Relaxed structures: amorphous SiO2/HfO2 with an oxide layer of 75% Ag and 25% Li

Each slab has the added oxide between SiO2 below and HfO2 above. Learned potentials melted, quenched and relaxed it. DFT then relaxed only its middle, for up to 12 steps.

A slab (Ag6Hf24Li2O100Si24), relaxed in r2SCAN:
156
Lattice="10.5 0 0 0 10.5 0 0 0 29" pbc="T T F"
O 2.996 5.014 5.48
O 5.246 6.572 5.82
O 5.366 3.873 5.88
Si 4.455 5.193 6.183
O 0.257 4.085 6.444
O 7.318 8.254 6.415
Si 1.819 4.564 6.547
O 7.016 1.911 6.619
O 10.146 8.079 6.769
Si 5.887 7.631 6.905
O 3.101 0.407 7.001
Si 5.922 2.995 7.141
O 2.465 3.141 7.068
O 1.563 6.036 7.211
O 4.772 8.794 7.158
Si 8.675 8.676 7.253
O 8.685 10.321 7.301
Si 0.922 7.451 7.65
O 2.119 8.527 7.587
Si 8.118 1.306 7.653
Si 3.167 1.871 7.749
Si 3.418 9.474 7.734
O 9.255 2.443 7.764
O 4.248 5.209 7.84
O 4.739 2.2 7.897
Si 10.026 3.853 7.897
O 6.521 4.073 8.232
O 9.201 5.213 8.298
O 6.17 6.789 8.278
O 8.483 7.932 8.678
Si 5.619 5.339 8.751
O 7.323 1.287 9.068
O 0.644 3.569 9.051
O 0.328 7.123 9.143
O 2.486 1.594 9.204
Si 9.276 6.598 9.197
O 3.622 9.763 9.336
O 3.287 3.849 10.038
Si 3.255 0.545 10.252
Si 1.681 3.779 10.318
O 5.318 5.344 10.321
Si 6.375 1.421 10.416
O 4.842 0.905 10.549
O 6.056 2.989 10.691
O 8.685 6.525 10.704
Si 4.707 3.93 10.886
O 1.229 5.139 11.136
O 1.39 2.561 11.348
O 7.138 0.499 11.549
O 9.623 1.184 11.524
O 2.527 0.058 11.559
Ag 4.587 9.193 11.894
O 8.92 8.999 11.985
Si 8.875 7.337 12.125
Si 8.576 0.115 12.205
Si 0.125 2.241 12.288
O 4.215 3.815 12.383
O 10.006 3.749 12.639
Si 0.459 5.114 12.612
O 10.292 6.655 12.62
Ag 1.983 7.583 12.724
O 7.758 6.919 13.186
Li 1.939 10.396 13.258
O 0.59 1.372 13.598
O 5.343 7.711 13.592
O 5.998 5.057 13.718
O 8.625 0.51 13.806
Si 4.965 3.783 13.844
O 1.547 5.185 13.759
O 3.2 9.155 13.878
Ag 4.604 0.609 14.059
O 5.775 2.439 14.145
Si 6.439 6.575 14.087
Si 9.957 0.978 14.783
Si 4.251 8.256 14.768
O 3.736 4.009 14.872
O 3.702 6.881 15.399
Ag 7.114 0.526 15.588
O 9.738 2.361 15.572
O 10.386 10.158 15.553
Ag 7.745 3.273 15.7
Hf 2.282 5.359 15.707
O 6.559 6.692 15.687
O 5.068 9.325 15.712
Ag 3.456 2.284 16.047
O 0.903 6.69 16.133
O 1.195 4.231 17.092
Hf 5.385 6.046 17.236
O 6.333 4.263 17.328
O 3.63 5.019 17.318
O 3.503 0.716 17.382
O 6.187 0.99 17.517
O 9.202 7.893 17.499
O 8.94 0.932 17.576
O 9.145 4.487 17.555
Hf 10.253 9.751 17.595
Hf 10.378 6.129 17.715
Hf 4.966 9.858 17.744
Hf 10.339 2.658 17.826
O 4.393 7.859 17.846
O 0.936 0.911 17.883
Li 5.42 2.68 18.107
O 1.351 8.814 18.287
O 6.689 6.362 18.761
O 6.634 9.466 18.932
Hf 7.67 4.407 19.002
Hf 2.627 4.47 19.032
O 1.419 6.17 19.009
Hf 7.608 0.966 19.052
Hf 2.539 1.166 19.093
Hf 2.818 7.796 19.11
Hf 7.962 7.928 19.117
O 1.32 2.888 19.26
O 3.847 2.721 19.403
O 6.702 2.716 19.423
O 9.165 2.708 19.471
O 9.144 6.196 19.546
O 9.207 9.676 19.492
O 3.736 9.785 19.506
O 3.893 6.049 19.638
O 2.728 0.954 21.191
O 7.979 0.954 21.18
O 2.729 4.432 21.189
O 7.98 4.431 21.181
O 2.742 7.942 21.186
O 7.993 7.942 21.176
O 0.009 0.945 21.386
O 5.257 0.944 21.385
O 0.01 4.438 21.387
O 5.258 4.438 21.385
O 0.02 7.941 21.377
O 5.268 7.942 21.373
Hf 4.141 2.691 21.677
Hf 9.393 2.69 21.67
Hf 4.153 6.19 21.668
Hf 9.406 6.189 21.663
Hf 4.153 9.692 21.669
Hf 9.405 9.691 21.661
Hf 1.483 0.942 22.777
Hf 6.736 0.943 22.769
Hf 1.485 4.437 22.776
Hf 6.736 4.437 22.769
Hf 1.491 7.94 22.77
Hf 6.743 7.94 22.761
O 8.03 2.692 23.149
O 2.787 6.19 23.14
O 8.038 6.189 23.132
O 2.787 9.693 23.142
O 8.038 9.694 23.13
O 0.335 2.69 23.2
O 2.779 2.693 23.158
O 5.588 2.692 23.198
O 0.346 6.194 23.194
O 5.598 6.195 23.19
O 0.345 9.688 23.193
O 5.599 9.689 23.191

A slab (Ag6Hf24Li2O100Si24), relaxed in r2SCAN:
156
Lattice="10.5 0 0 0 10.5 0 0 0 28" pbc="T T F"
O 10.183 8.895 5.054
O 0.717 1.18 5.277
O 9.416 6.224 5.325
O 10.373 3.712 5.403
O 7.665 4.291 5.674
Si 0.645 10.102 5.749
O 4.187 0.811 5.772
O 5.076 3.48 5.817
Si 9.2 7.764 5.82
O 7.568 8.087 5.873
O 2.205 9.547 5.905
O 2.51 2.918 5.954
Si 9.216 4.729 5.979
Si 0.905 2.618 6.08
O 4.89 8.663 6.227
Si 3.995 2.358 6.346
Si 6.223 4.49 6.422
O 5.842 6.102 6.384
Si 3.746 9.859 6.445
Si 6.169 7.696 6.682
O 10.27 10.38 7.082
O 9.73 7.758 7.355
O 9.373 4.705 7.609
O 0.59 2.769 7.7
O 4.166 2.169 7.966
O 6.368 3.982 7.95
Si 9.988 9.17 8.096
O 3.679 10.112 8.065
O 6.127 0.39 8.247
O 6.428 7.874 8.306
Si 10.389 3.931 8.621
O 3.693 7.611 8.622
Si 4.596 0.791 8.728
O 0.977 9.071 8.716
O 8.571 9.499 8.773
O 1.241 4.712 9.012
Si 7.462 0.168 9.267
O 8.174 1.625 9.33
Si 5.213 7.459 9.309
Si 5.613 4.432 9.403
Si 2.32 8.126 9.428
O 3.887 4.446 9.627
O 5.742 6.01 9.755
O 9.471 3.69 9.913
Si 2.379 5.078 10.082
O 2.047 6.719 10.191
O 4.362 0.646 10.325
O 6.601 3.547 10.344
Si 8.122 2.848 10.433
Li 1.226 10.417 10.49
O 5.129 8.434 10.582
O 2.709 9.219 10.581
O 6.979 10.272 10.727
Si 4.227 9.685 11.08
O 1.937 4.51 11.548
Ag 7.754 8.537 11.621
O 8.511 2.502 11.933
O 0.782 0.281 12.116
Ag 0.316 2.939 12.174
Ag 3.734 4.372 12.589
O 4.387 9.81 12.664
Ag 7.619 0.656 12.772
O 8.091 6.935 12.856
O 5.69 4.41 12.998
Ag 1.161 5.744 13.39
Si 0.281 0.11 13.589
O 5.635 7.712 13.795
O 9.508 9.595 13.824
Si 4.536 8.87 14.017
Si 7.16 7.173 14.099
O 10.464 1.609 14.193
O 3.127 8.081 14.226
Si 6.14 4.342 14.5
Ag 2.024 3.255 14.565
O 1.289 9.908 14.726
O 7.16 3.111 14.839
O 7.105 5.701 14.949
O 7.968 0.539 15.209
Li 6.293 1.289 15.245
O 0.898 7.085 15.152
O 7.679 8.266 15.214
Si 1.835 8.385 15.155
Si 8.647 9.56 15.23
Hf 9.088 2.616 15.335
O 4.761 9.883 15.252
O 10.44 4.164 15.378
O 4.885 4.404 15.524
O 9.62 9.289 16.541
O 2.248 8.955 16.688
O 9.864 1.48 16.837
O 2.44 3.927 16.777
O 2.351 1.144 16.936
O 5.482 1.42 16.859
Hf 0.749 5.307 16.911
Hf 4.065 0.072 17.05
O 2.56 6.371 17.037
O 9.393 6.394 17.049
O 5.794 6.657 17.017
O 8.565 3.68 17.141
Hf 7.54 5.489 17.103
Hf 0.674 10.452 17.232
Hf 4.223 5.101 17.298
O 6.178 4.251 17.889
O 4.287 9.014 18.291
Hf 2.297 2.652 18.412
O 0.527 3.82 18.404
Hf 9.359 7.903 18.43
O 7.622 8.901 18.405
Hf 5.754 2.433 18.541
Hf 9.427 2.496 18.525
Hf 2.409 7.727 18.498
Hf 5.948 7.874 18.571
O 3.983 3.687 18.746
O 0.616 9.043 18.654
O 0.72 6.517 18.875
O 0.632 1.221 18.962
O 4.043 1.169 18.961
O 7.611 1.621 18.982
O 7.649 6.409 18.958
O 4.119 6.518 19.024
O 2.367 2.417 20.627
O 5.867 2.415 20.627
O 9.373 2.42 20.628
O 2.366 7.667 20.625
O 5.87 7.664 20.623
O 9.378 7.669 20.626
O 2.364 5.14 20.823
O 5.866 5.137 20.82
O 9.367 5.14 20.82
O 2.368 10.39 20.826
O 5.867 10.387 20.82
O 9.369 10.39 20.825
Hf 0.618 1.005 21.113
Hf 4.117 1.003 21.111
Hf 7.617 1.002 21.112
Hf 0.616 6.257 21.109
Hf 4.115 6.252 21.105
Hf 7.616 6.252 21.107
Hf 2.363 3.667 22.212
Hf 5.864 3.666 22.211
Hf 9.367 3.669 22.212
Hf 2.368 8.916 22.212
Hf 5.867 8.914 22.21
Hf 9.37 8.918 22.214
O 0.617 2.375 22.585
O 4.115 2.37 22.585
O 7.613 2.371 22.583
O 0.613 4.817 22.638
O 4.115 4.812 22.633
O 7.615 4.813 22.634
O 0.617 7.623 22.585
O 4.118 7.618 22.578
O 7.618 7.62 22.579
O 0.619 10.066 22.642
O 4.119 10.06 22.637
O 7.616 10.062 22.637

A slab (Ag6Hf24Li2O100Si24), relaxed in r2SCAN:
156
Lattice="10.5 0 0 0 10.5 0 0 0 28" pbc="T T F"
O 1.71 0.561 5.072
O 2.025 3.406 5.2
O 8.828 3.955 5.511
O 2.77 6.049 5.462
O 9.518 6.581 5.452
O 10.242 9.147 5.546
O 4.935 7.755 5.575
O 2.35 8.626 5.58
Si 1.447 2 5.793
O 10.325 1.927 5.916
Si 1.227 9.735 5.915
O 7.623 1.511 6.021
Si 3.375 7.465 6.03
O 7.717 8.217 6.127
Si 2.111 4.739 6.176
Si 9.323 7.994 6.234
Si 8.882 2.516 6.288
Si 9.522 5.212 6.295
Si 6.15 8.318 6.547
O 5.924 9.937 6.639
O 0.576 4.932 6.674
Si 6.875 0.625 7.187
O 2.175 1.933 7.25
O 3.033 4.495 7.471
O 1.116 10.161 7.505
O 8.635 5.38 7.662
O 3.365 7.484 7.656
O 9.944 7.774 7.74
O 8.842 2.826 7.886
O 5.944 7.46 7.927
O 8.086 10.448 8.032
O 5.98 1.523 8.179
Si 1.67 0.915 8.403
Si 8.258 4.146 8.637
Si 4.543 7.228 8.745
O 6.67 3.954 8.861
Si 3.379 4.435 9.045
O 2.878 0.331 9.337
Si 5.791 2.658 9.309
O 4.268 3.127 9.296
O 0.848 1.861 9.42
O 4.237 5.783 9.423
Si 9.88 8.085 9.376
Si 8.526 0.107 9.595
O 9.852 9.69 9.654
O 4.454 8.428 9.765
O 2.094 4.165 10.024
O 8.992 4.204 10.06
O 8.463 7.562 10.133
O 8.828 1.542 10.228
O 0.716 7.634 10.236
O 7.349 9.896 10.475
Si 1.472 2.786 10.636
O 6.157 2.095 10.769
Si 2.831 0.34 10.968
Si 9.161 2.916 11.039
Si 7.534 8.453 11.18
Si 4.423 8.577 11.347
O 2.563 1.87 11.438
O 1.587 9.897 11.414
O 0.183 3.023 11.578
Si 1.45 8.291 11.578
O 4.174 10.166 11.62
O 3.036 7.79 11.834
O 5.974 8.128 11.771
Si 6.639 2.3 12.319
O 8.131 3.005 12.252
O 8.353 8.668 12.563
O 0.498 8.01 12.86
O 5.638 3.179 13.198
O 6.79 0.988 13.279
Li 6.658 9.668 13.387
Si 9.489 7.941 13.549
O 9.063 6.405 13.661
Ag 0.06 4.897 13.924
O 1.724 3.651 14.063
Ag 2.289 6.378 14.707
O 4.192 0.768 14.843
O 1.101 0.781 14.872
Hf 5.924 2.114 14.93
Ag 7.199 6.505 14.866
O 9.464 8.849 14.912
Ag 9.741 2.275 14.956
Hf 2.529 2.227 15.059
O 2.642 8.646 15.139
O 6.254 8.99 15.083
O 7.624 3.196 15.409
O 4.428 3.182 15.663
Hf 4.316 9.502 15.853
Hf 1.02 9.599 15.991
Hf 7.832 9.604 16.292
O 3.022 5.425 16.536
O 6.366 0.678 16.59
O 9.293 5.9 16.636
O 9.458 0.287 16.691
Ag 0.812 4.657 16.652
O 6.165 5.755 16.719
O 1.885 2.515 16.904
Hf 7.971 4.417 16.994
O 2.681 10.305 17.086
Hf 4.523 4.484 17.281
O 0.353 8.381 17.454
O 4.863 8.444 17.538
O 9.379 3.213 17.746
O 7.795 8.292 17.709
O 6.463 3.405 17.892
Ag 2.367 6.976 18.082
Hf 9.678 6.951 18.299
Hf 9.538 1.418 18.376
Hf 2.64 1.471 18.399
O 4.127 2.84 18.436
Hf 6.121 7.049 18.353
Hf 5.941 1.621 18.458
Li 3.505 9.203 18.656
O 7.835 5.848 18.848
O 4.353 0.378 18.936
O 0.818 0.699 18.921
O 7.748 0.689 18.906
O 0.587 5.752 18.922
O 4.601 5.794 18.886
O 2.569 1.789 20.545
O 9.563 1.792 20.539
O 2.578 7.037 20.541
O 6.084 7.044 20.545
O 9.568 7.038 20.536
O 6.069 1.796 20.551
O 2.574 4.51 20.741
O 6.073 4.516 20.748
O 9.573 4.51 20.737
O 2.576 9.762 20.733
O 6.074 9.766 20.74
O 9.571 9.765 20.73
Hf 0.822 0.377 21.018
Hf 4.324 0.38 21.031
Hf 7.822 0.384 21.025
Hf 0.823 5.623 21.023
Hf 4.324 5.628 21.03
Hf 7.826 5.631 21.027
Hf 2.57 3.039 22.133
Hf 6.071 3.046 22.137
Hf 9.569 3.04 22.129
Hf 2.575 8.291 22.123
Hf 6.079 8.293 22.129
Hf 9.574 8.292 22.119
O 0.815 1.743 22.494
O 4.317 1.746 22.507
O 7.822 1.75 22.503
O 0.824 6.995 22.489
O 4.329 6.996 22.5
O 7.834 7 22.502
O 0.825 9.437 22.544
O 0.821 4.186 22.557
O 4.318 4.189 22.561
O 7.823 4.194 22.558
O 4.324 9.437 22.553
O 7.827 9.444 22.551

A slab (Ag6Hf24Li2O100Si24), relaxed in r2SCAN:
156
Lattice="10.5 0 0 0 10.5 0 0 0 29" pbc="T T F"
O 8.546 9.016 5.451
O 9.991 1.163 5.648
O 8.214 6.169 5.681
O 1.482 3.083 6.077
O 9.409 3.753 6.094
Si 7.879 7.685 6.215
Si 9.007 10.452 6.203
O 6.736 4.058 6.277
O 7.59 0.715 6.42
Si 10.462 2.546 6.437
O 2.165 5.665 6.36
O 6.249 7.796 6.37
Si 8.198 4.75 6.524
O 4.088 3.887 6.697
O 3.49 7.952 6.664
Si 2.477 4.132 6.845
O 5.176 10.099 6.886
Si 4.969 8.501 7.108
Si 5.566 3.624 7.326
Si 2.273 7.023 7.258
O 0.841 7.789 7.307
Si 6.334 0.602 7.438
O 9.816 9.944 7.528
O 5.664 2.043 7.638
O 8.616 7.689 7.653
O 10.492 2.224 8.02
Si 10.016 8.405 8.029
O 8.33 4.993 8.141
O 2.137 4.033 8.43
O 5.89 4.426 8.724
O 4.992 8.235 8.697
O 6.987 0.029 8.803
O 2.608 6.528 8.783
Si 7.31 4.896 9.405
Si 0.191 1.724 9.476
Si 1.99 5.233 9.55
O 10.473 8.579 9.59
O 1.003 0.46 9.777
O 2.603 9.042 9.837
O 7.247 6.394 9.914
O 0.455 5.606 10.002
Si 4.173 8.729 10.034
Si 1.128 9.409 10.447
Si 6.599 10.182 10.358
O 7.819 3.867 10.53
O 4.982 10.068 10.466
O 10.084 2.583 10.597
O 7.355 8.813 10.784
O 2.781 4.742 10.851
Si 7.638 7.281 11.201
O 4.343 7.632 11.18
O 7.048 0.87 11.322
Si 8.994 3.409 11.547
Si 10.454 5.974 11.547
O 9.216 7.039 11.584
O 0.966 9.454 12.004
O 9.806 4.627 12.159
O 6.57 6.752 12.3
Si 2.603 5.18 12.433
O 1.334 6.268 12.364
Si 4.984 7.062 12.544
O 8.533 2.434 12.683
O 8.981 10.337 12.74
Si 7.819 0.963 12.772
O 4.072 5.754 12.855
O 2.307 3.975 13.397
O 4.887 8.058 13.798
Hf 0.202 10.277 13.905
O 6.914 0.94 14.068
Ag 8.221 8.742 14.115
O 1.583 1.112 14.162
Ag 5.28 3.909 14.273
Ag 4.7 0.233 14.735
Hf 2.064 2.824 15.024
O 7.128 7.2 14.99
O 7.317 3.732 15.097
O 9.468 0.763 15.27
O 4.008 2.304 15.257
Si 5.577 7.64 15.277
O 0.041 8.892 15.289
O 0.311 3.543 15.521
O 5.075 6.157 15.75
Hf 7.749 1.896 15.868
O 5.279 8.915 16.192
Hf 7.201 5.477 16.292
O 9.241 5.461 16.423
Li 10.342 7.144 16.401
Ag 3.208 6.436 16.65
Ag 3.11 9.331 16.625
O 6.043 1.423 16.734
Si 9.98 4.051 16.8
O 2.69 3.557 17.005
Hf 9.983 10.097 17.007
O 1.411 0.12 17.172
O 8.863 2.934 17.204
Hf 4.47 2.505 17.294
Li 6.225 10.089 17.319
O 1.465 7.128 17.388
O 8.073 0.231 17.468
O 6.198 4.14 17.526
O 7.207 6.904 17.672
O 0.424 4.219 18.105
O 9.688 8.447 18.121
O 3.641 1.017 18.261
O 10.184 0.621 18.964
Hf 2.234 4.078 19.029
Hf 1.851 0.556 19.106
O 4.265 3.667 19.113
Hf 0.862 7.431 19.202
Hf 8.109 7.463 19.3
Hf 8.281 0.672 19.456
Hf 6.156 4.093 19.483
O 9.721 6.398 19.595
Ag 9.484 4.024 19.748
O 7.427 9.396 19.848
O 7.1 2.337 19.871
O 1.684 2.403 19.92
O 1.913 5.831 19.908
O 1.657 9.228 19.878
O 6.907 5.831 20.006
O 3.149 0.587 21.605
O 8.401 0.589 21.613
O 3.148 4.091 21.607
O 8.398 4.092 21.613
O 3.15 7.59 21.605
O 8.4 7.588 21.612
O 0.621 0.594 21.804
O 5.873 0.596 21.804
O 0.62 4.094 21.802
O 5.872 4.095 21.805
O 0.622 7.593 21.803
O 5.874 7.595 21.806
Hf 1.735 2.345 22.089
Hf 6.987 2.345 22.096
Hf 1.736 5.844 22.09
Hf 6.988 5.845 22.098
Hf 1.737 9.344 22.09
Hf 6.989 9.345 22.097
Hf 4.4 0.593 23.19
Hf 9.653 0.593 23.197
Hf 4.401 4.094 23.191
Hf 9.653 4.093 23.196
Hf 4.401 7.594 23.191
Hf 9.653 7.593 23.196
O 0.299 2.345 23.617
O 3.106 2.342 23.56
O 5.547 2.344 23.618
O 8.357 2.345 23.569
O 0.3 5.843 23.616
O 3.107 5.845 23.561
O 5.547 5.843 23.619
O 8.358 5.845 23.572
O 0.299 9.345 23.616
O 3.107 9.342 23.563
O 5.547 9.346 23.618
O 8.359 9.341 23.57

A slab (Ag6Hf24Li2O100Si24), relaxed in r2SCAN:
156
Lattice="10.5 0 0 0 10.5 0 0 0 29" pbc="T T F"
O 1.194 2.421 5.438
O 9.444 0.815 5.798
O 1.853 4.984 5.821
O 3.773 2.955 5.863
O 1.628 7.661 5.916
O 3.962 6.274 6.142
O 5.391 8.342 6.072
O 7.312 9.922 6.097
O 5.031 0.62 6.212
Si 2.246 3.444 6.156
O 1.341 10.381 6.217
Si 0.433 1.247 6.26
O 9.752 8.802 6.387
Si 2.404 6.354 6.511
O 6.418 5.698 6.643
Si 8.786 10.09 6.65
Si 0.856 8.887 6.654
Si 5.823 9.786 6.686
Si 4.861 2.137 6.771
O 6.269 3.005 6.782
Si 5.295 6.881 6.786
Si 6.443 4.4 7.635
O 0.125 1.775 7.763
O 2.088 3.343 7.755
O 2.34 6.485 8.14
O 4.353 1.982 8.322
O 1.108 8.76 8.252
O 5.719 9.681 8.315
O 8.699 10.322 8.265
O 5.27 7.155 8.388
O 5.158 4.375 8.631
Si 0.986 2.712 8.743
O 7.704 4.504 8.666
Si 1.553 7.498 9.153
Si 5.941 8.342 9.243
Si 7.768 0.704 9.328
O 6.72 1.912 9.283
Si 5.171 2.843 9.39
O 0.121 3.906 9.391
O 7.309 7.359 9.604
O 0.362 6.634 9.738
O 1.773 1.893 9.867
Si 7.566 5.7 9.954
O 2.599 8.107 10.203
Si 0.021 5.187 10.417
O 3.458 0.126 10.634
O 5.158 8.66 10.598
O 8.251 0.231 10.728
O 4.283 2.713 10.706
O 8.953 5.445 10.712
Si 2.988 1.635 10.942
O 6.443 5.16 11.014
Si 3.619 9.065 11.055
O 0.937 4.973 11.701
O 6.165 0.815 12.179
Si 7.648 0.423 12.322
Li 2.518 4.04 12.32
O 2.479 2.054 12.381
O 3.291 8.798 12.577
Si 6.464 5.143 12.681
Ag 0.446 1.535 12.916
O 8.636 1.619 12.892
O 8.075 9.567 13.03
Ag 1.312 8.349 13.148
O 6.987 3.689 13.234
O 4.927 5.334 13.166
O 7.435 6.289 13.199
O 9.649 3.962 13.341
O 10.027 7.268 13.56
Si 8.394 3.038 13.723
Hf 0.382 5.525 13.725
Ag 4.944 1.364 13.814
O 2.412 5.605 13.817
Hf 8.033 7.946 14.129
Si 3.863 5.19 14.394
O 3.718 3.575 14.621
Ag 3.775 9.443 14.589
O 6.229 8.077 15.004
O 1.325 2.37 15.14
O 8.564 2.691 15.297
O 3.724 1.199 15.606
Si 2.897 2.553 15.612
O 0.155 5.029 15.636
O 4.318 5.866 15.789
O 8.825 8.217 15.908
Hf 10.322 3.208 16.096
Hf 5.454 7.816 16.744
O 3.638 8.603 16.692
O 2.784 3.387 17.048
O 0.523 7.441 17.134
Si 9.438 7.764 17.307
Ag 4.082 0.132 17.701
O 5.574 3.328 17.737
Hf 4.356 4.874 17.673
O 6.311 9.308 17.775
O 0.196 2.662 17.948
O 6.01 6.17 17.879
O 8.721 6.485 17.954
Hf 2.145 8.06 18.032
O 1.48 9.967 18.026
O 9.197 8.984 18.419
O 3.398 6.55 18.5
Hf 2.175 2.735 19.011
O 3.693 1.51 19.293
Ag 0.214 5.948 19.272
Hf 7.387 9.761 19.345
Hf 7.389 5.926 19.373
O 8.988 0.735 19.528
O 3.655 4.079 19.453
O 8.66 4.281 19.483
Hf 0.217 9.959 19.499
Hf 5.321 2.63 19.563
Hf 9.69 2.685 19.757
O 1.208 8.154 19.924
O 6.405 0.93 20.002
O 1.032 1.24 20.068
O 0.989 4.008 20.058
O 6.216 4.467 20.129
O 7.043 7.881 20.064
Li 3.645 5.895 20.317
O 5.046 2.683 21.71
O 10.296 2.684 21.708
O 5.045 6.186 21.709
O 10.295 6.186 21.707
O 5.045 9.683 21.707
O 10.296 9.686 21.707
O 2.324 2.677 21.904
O 7.574 2.678 21.905
O 2.324 6.175 21.904
O 7.574 6.176 21.906
O 2.324 9.677 21.904
O 7.574 9.677 21.903
Hf 1.21 0.927 22.193
Hf 6.461 0.926 22.192
Hf 1.211 4.427 22.192
Hf 6.461 4.428 22.194
Hf 1.212 7.927 22.19
Hf 6.461 7.927 22.192
Hf 3.797 2.676 23.294
Hf 9.048 2.677 23.294
Hf 3.796 6.176 23.293
Hf 9.047 6.177 23.292
Hf 3.797 9.675 23.292
Hf 9.047 9.677 23.293
O 2.652 0.926 23.718
O 5.092 0.928 23.664
O 7.902 0.927 23.717
O 10.342 0.932 23.666
O 2.651 4.426 23.719
O 5.092 4.431 23.665
O 7.902 4.427 23.721
O 10.342 4.432 23.663
O 2.651 7.925 23.716
O 5.092 7.931 23.665
O 7.902 7.927 23.718
O 10.343 7.932 23.663

A slab (Ag6Hf24Li2O100Si24), relaxed in r2SCAN:
156
Lattice="10.5 0 0 0 10.5 0 0 0 28" pbc="T T F"
O 4.05 3.231 5.098
O 6.595 4.036 5.17
O 1.349 4.02 5.35
O 7.47 6.649 5.361
O 6.12 1.372 5.507
O 5.039 7.69 5.516
O 3.249 5.728 5.58
Si 5.555 2.891 5.682
O 6.96 9.418 5.717
Si 2.902 4.169 5.83
O 9.084 4.483 5.769
Si 7.578 5.099 5.934
Si 6.583 7.89 5.997
O 8.576 0.774 6.189
Si 0.034 3.964 6.335
Si 3.808 7.034 6.345
Si 7.029 0.372 6.443
O 2.605 8.134 6.454
O 0.008 2.388 6.722
O 0.534 10.145 6.686
Si 9.966 0.881 6.999
O 5.448 2.96 7.289
Si 1.488 8.949 7.34
O 2.979 3.756 7.421
O 0.316 5.029 7.526
O 6.995 5.216 7.47
O 6.71 7.757 7.621
O 4.504 6.445 7.718
O 0.514 7.755 7.896
O 6.599 0.377 8.068
Si 4.164 3.02 8.246
Si 6.077 6.374 8.188
O 2.411 9.719 8.426
O 9.461 0.794 8.528
Si 0.559 6.25 8.537
O 3.743 1.508 8.654
Si 7.807 0.713 9.209
O 2.042 6.332 9.285
Si 3.086 0.26 9.441
O 4.87 3.599 9.572
O 7.319 2.186 9.787
O 10.014 6.068 9.806
O 6.156 6.402 9.794
O 4.434 10.036 10.048
O 7.985 10.132 10.379
O 1.957 0.54 10.511
Si 6.043 2.924 10.527
Ag 8.487 7.947 10.479
Ag 10.451 1.43 10.573
Si 2.626 6.7 10.794
O 3.879 5.687 10.996
Si 5.503 5.649 11.106
O 3.157 8.195 11.226
O 0.549 4.016 11.301
O 6.43 4.316 11.257
Si 10.473 5.569 11.366
Si 4.259 9.441 11.533
O 5.443 1.903 11.597
O 1.286 6.502 11.716
O 2.971 2.72 11.778
Ag 1.143 9.516 12.051
O 5.619 8.86 12.196
O 9.18 5.873 12.259
Si 1.555 3.23 12.391
Ag 8.823 10.436 12.355
O 3.8 0.167 12.495
Si 4.099 1.785 12.542
O 5.849 6.398 12.482
O 0.748 1.865 12.825
Si 5.467 7.749 13.413
O 1.769 4.194 13.619
Hf 7.804 5.791 13.867
O 4.278 2.34 14.022
O 6.711 4.203 14.132
O 4.02 7.889 14.066
O 9.71 0.343 14.225
Si 0.746 0.889 14.191
O 1.827 10.185 14.182
O 6.74 7.516 14.403
O 1.184 1.917 15.387
Hf 5.675 3.133 15.406
O 8.876 5.833 15.376
Hf 2.116 3.881 15.573
Hf 3.103 9.125 15.595
Li 8.595 1.052 15.656
O 6.492 1.336 15.664
O 5.245 9.502 15.739
Ag 9.442 8.302 15.794
O 1.42 5.622 16
Li 5.764 7.695 16.161
O 1.32 8.472 16.184
O 3.96 3.905 16.338
Ag 9.3 3.938 16.447
Si 6.325 10.432 16.505
O 7.923 10.03 16.708
O 6.859 3.853 16.834
O 3.567 7.502 16.946
O 2.872 0.253 16.972
O 9.613 1.821 17.147
Hf 1.434 6.911 17.4
Hf 1.111 1.379 17.512
O 1.628 3.402 17.485
O 9.979 7.076 17.858
O 6.268 7.419 17.947
O 5.768 0.063 18.016
O 0.175 10.466 18.501
Hf 8.764 0.396 18.562
O 4.906 2.475 18.588
Hf 3.393 3.801 18.572
Hf 3.976 0.36 18.741
Hf 6.574 3.711 18.724
Hf 4.426 7.126 18.728
Hf 8.2 7.228 18.673
O 4.987 5.116 18.775
O 2.538 5.807 18.941
O 2.479 1.846 19.166
O 7.708 2.047 19.204
O 7.713 5.388 19.237
O 3.323 8.98 19.162
O 7.994 9.108 19.26
O 3.856 0.279 20.848
O 9.104 0.28 20.841
O 3.853 3.776 20.849
O 9.102 3.777 20.843
O 3.851 7.274 20.842
O 9.1 7.275 20.837
O 1.326 0.279 21.042
O 6.573 0.275 21.038
O 1.323 3.777 21.042
O 6.572 3.774 21.041
O 1.319 7.277 21.031
O 6.571 7.276 21.031
Hf 2.44 2.028 21.332
Hf 7.688 2.026 21.325
Hf 2.437 5.528 21.326
Hf 7.687 5.526 21.32
Hf 2.437 9.026 21.324
Hf 7.687 9.025 21.318
Hf 5.101 0.273 22.433
Hf 10.35 0.275 22.429
Hf 5.101 3.775 22.434
Hf 10.348 3.776 22.431
Hf 5.1 7.274 22.426
Hf 10.348 7.276 22.423
O 3.802 2.029 22.812
O 9.051 2.028 22.803
O 0.992 5.529 22.85
O 3.801 5.529 22.803
O 6.245 5.527 22.848
O 9.049 5.531 22.799
O 0.994 9.023 22.848
O 3.803 9.024 22.798
O 6.246 9.022 22.848
O 9.052 9.027 22.794
O 0.993 2.027 22.856
O 6.245 2.023 22.852
